Relaxed crystal structures

Bi4I3Br (Cmc21), relaxed in r2SCAN+rVV10:
{"group": "Cmc2_1", "cell": {"a": 4.338, "b": 14.581, "c": 19.675}, "sites": [["Bi", "4a", 0, 0.046, 0], ["Bi", "4a", 0, 0.0757, 0.1534], ["Bi", "4a", 0, 0.247, 0.8006], ["Bi", "4a", 0, 0.2802, 0.6471], ["I", "4a", 0, 0.11, 0.3402], ["I", "4a", 0, 0.3972, 0.2624], ["I", "4a", 0, 0.3991, 0.0296], ["Br", "4a", 0, 0.3246, 0.4665]]}

Hf2CoIrBi2 (I-42d), relaxed in r2SCAN+rVV10:
{"group": "I-42d", "cell": {"a": 6.282, "c": 12.505}, "sites": [["Co", "4a", 0, 0, 0], ["Ir", "4b", 0, 0, 0.5], ["Bi", "8d", 0.2321, 0.25, 0.125], ["Hf", "8d", 0.7503, 0.25, 0.125]]}

BiBr (C2/m), relaxed in r2SCAN+rVV10:
{"group": "C2/m", "cell": {"a": 13.513, "b": 4.234, "c": 20.27, "beta": 107.05}, "sites": [["Bi", "4i", 0.0757, 0, 0.8469], ["Bi", "4i", 0.1725, 0, 0.003], ["Bi", "4i", 0.2074, 0, 0.6529], ["Bi", "4i", 0.17, 0, 0.4972], ["Br", "4i", 0.4443, 0, 0.8736], ["Br", "4i", 0.7027, 0, 0.8142], ["Br", "4i", 0.5514, 0, 0.6183], ["Br", "4i", 0.8636, 0, 0.6855]]}
